Relaxed structures: Pnma LaInO3(100) on Amm2 BaTiO3(010)

1 cell of LaInO3(100) on 2 of BaTiO3(010), with [001] along [001]; the film is strained by −0.7% and −3.5% in the plane and +2.1% along its normal. The learned potential PET-MAD placed the film on the substrate, for up to three pairs of terminations. DFT then relaxed up to 6 Å on each side of the interface, with the rest of the substrate held and the rest of the film rigid, and the same atoms of each slab alone.

The interface (14 Ba, 14 In, 14 La, 84 O and 14 Ti atoms), relaxed in r2SCAN+rVV10:
140
Lattice="0 5.6833 0 -7.9432 0 0 0 0 53.76" pbc="T T F"
O -5.959 1.417 6.817
O -1.988 1.417 6.817
Ba -7.94 0.006 7.877
Ba -3.968 0.006 7.877
O -3.977 3.015 7.974
O -0.005 3.015 7.974
Ti -5.948 2.628 8.06
Ti -1.976 2.628 8.06
O -5.961 4.432 9.36
O -1.989 4.432 9.36
O -5.957 1.513 9.48
O -1.985 1.513 9.48
O -3.975 0.065 10.809
O -0.003 0.065 10.809
Ti -5.951 5.599 10.806
Ti -1.98 5.599 10.806
Ba -7.94 2.854 10.859
Ba -3.969 2.854 10.859
O -5.957 4.354 12.223
O -1.986 4.354 12.223
O -5.957 1.513 12.269
O -1.986 1.513 12.269
Ba -3.972 0.007 13.663
Ba 0 0.007 13.663
Ti -5.957 2.783 13.663
Ti -1.986 2.783 13.663
O -3.972 2.919 13.663
O 0 2.919 13.663
O -5.957 1.513 15.057
O -1.986 1.513 15.057
O -5.957 4.354 15.104
O -1.986 4.354 15.104
O -3.972 0.078 16.498
O 0 0.078 16.498
Ba -3.972 2.849 16.498
Ba 0 2.849 16.498
Ti -5.957 5.625 16.498
Ti -1.986 5.625 16.498
O -5.957 1.513 17.938
O -1.986 1.513 17.938
O -5.957 4.354 17.892
O -1.986 4.354 17.892
Ba -3.972 0.007 19.332
Ba 0 0.007 19.332
Ti -5.957 2.783 19.332
Ti -1.986 2.783 19.332
O -3.972 2.919 19.332
O 0 2.919 19.332
O -5.956 1.518 20.717
O -1.976 1.518 20.717
O -5.944 4.362 20.783
O -1.984 4.363 20.785
O -7.909 0.055 22.173
O -3.941 0.098 22.162
Ba -3.983 2.857 22.155
Ba -0.013 2.863 22.163
Ti -6.001 5.642 22.17
Ti -2.049 5.647 22.175
O -5.971 1.526 23.57
O -1.949 1.516 23.568
O -5.901 4.382 23.585
O -2.023 4.371 23.59
Ba -0.012 0.02 24.93
Ba -3.983 0.014 25.025
Ti -5.962 2.807 24.997
O -3.955 2.778 25.001
Ti -2.049 2.812 24.999
O -7.913 3.07 25.012
O -6.202 1.493 26.284
O -1.726 1.509 26.285
O -5.731 4.093 26.581
O -2.186 4.106 26.57
La -7.942 2.905 27.603
O -3.966 0.712 27.728
In -5.922 0.107 27.928
In -2.012 0.111 27.926
La -3.972 2.988 28.053
O -7.939 5.239 28.063
O -6.427 1.834 29.114
O -1.501 1.83 29.118
O -2.433 4.65 29.679
O -5.503 4.652 29.684
La -7.938 0.204 30.542
O -3.966 2.272 30.511
In -5.935 2.936 30.893
In -1.998 2.937 30.891
La -3.966 0.015 31.216
O -7.938 3.602 31.16
O -6.403 1.188 32.083
O -1.533 1.189 32.084
O -5.492 4.031 32.718
O -2.434 4.037 32.719
La -7.94 2.849 33.548
O -3.97 0.755 33.616
In -5.951 0.099 33.91
In -1.979 0.098 33.91
O -7.932 5.125 34.204
La -3.962 3.031 34.268
O -1.524 1.848 35.098
O -6.408 1.852 35.1
O -5.497 4.689 35.754
O -2.438 4.694 35.753
La -7.932 0.191 36.586
O -3.962 2.284 36.648
In -5.952 2.941 36.943
In -1.979 2.94 36.942
O -7.942 3.599 37.237
La -3.968 0.007 37.302
O -6.408 1.196 38.135
O -1.518 1.19 38.137
O -5.492 4.031 38.786
O -2.434 4.037 38.787
La -7.94 2.849 39.616
O -3.97 0.755 39.684
In -5.951 0.099 39.978
In -1.979 0.098 39.978
La -3.962 3.031 40.336
O -7.932 5.125 40.272
O -1.524 1.848 41.166
O -6.408 1.852 41.167
O -5.497 4.689 41.822
O -2.438 4.694 41.821
La -7.937 0.185 42.608
O -3.967 2.308 42.789
In -5.968 2.955 43.027
In -1.967 2.956 43.028
O -7.94 3.608 43.354
La -3.968 5.656 43.417
O -6.36 1.14 44.103
O -1.573 1.139 44.1
O -5.498 4.07 44.885
O -2.439 4.072 44.882
La -7.938 2.885 45.804
O -3.968 0.498 45.929
In -6.069 0.182 45.98
In -1.867 0.183 45.977
La -3.968 2.84 46.356
O -7.94 5.106 46.451
O -1.833 2.037 46.944
O -6.104 2.034 46.95

The strained slab of Pnma LaInO3(100) alone (14 In, 14 La and 42 O atoms), relaxed in r2SCAN+rVV10:
70
Lattice="0 5.6833 0 -7.9432 0 0 0 0 33.6" pbc="T T F"
O -5.807 3.852 6.814
O -2.123 3.852 6.815
O -3.965 0.781 7.283
La -7.936 3.041 7.405
In -5.838 0.032 7.765
In -2.091 0.032 7.764
O -7.936 5.433 7.768
La -3.965 3.002 7.946
O -6.399 1.817 8.872
O -1.53 1.817 8.872
O -5.546 4.755 9.636
O -2.384 4.756 9.636
La -7.936 0.242 10.341
O -3.964 2.287 10.391
In -5.934 2.942 10.718
In -1.993 2.943 10.716
O -7.936 3.595 10.923
La -3.965 0.028 11.132
O -6.418 1.22 11.936
O -1.513 1.222 11.937
O -5.489 4.04 12.57
O -2.431 4.045 12.571
La -7.937 2.858 13.401
O -3.967 0.764 13.468
In -5.948 0.108 13.763
In -1.976 0.107 13.762
La -3.959 3.04 14.12
O -7.93 5.134 14.056
O -6.405 1.861 14.952
O -1.522 1.857 14.95
O -5.494 4.698 15.606
O -2.436 4.703 15.605
La -7.93 0.2 16.438
O -3.959 2.292 16.5
In -1.977 2.949 16.794
In -5.949 2.95 16.795
O -7.939 3.608 17.089
La -3.965 0.016 17.154
O -6.405 1.205 17.987
O -1.515 1.198 17.989
O -5.489 4.04 18.638
O -2.431 4.045 18.639
O -3.967 0.764 19.536
La -7.937 2.858 19.468
In -5.948 0.108 19.831
In -1.976 0.107 19.83
O -7.93 5.134 20.124
La -3.959 3.04 20.188
O -6.405 1.861 21.02
O -1.522 1.857 21.018
O -5.494 4.698 21.674
O -2.436 4.703 21.673
La -7.934 0.194 22.46
O -3.964 2.317 22.641
In -5.966 2.964 22.879
In -1.965 2.965 22.88
O -7.937 3.617 23.206
La -3.965 5.665 23.269
O -6.358 1.149 23.955
O -1.57 1.147 23.952
O -5.496 4.079 24.737
O -2.437 4.081 24.734
La -7.935 2.893 25.656
In -6.066 0.191 25.832
In -1.864 0.192 25.829
O -3.966 0.507 25.782
La -3.966 2.849 26.208
O -7.937 5.115 26.303
O -6.101 2.043 26.802
O -1.831 2.046 26.796
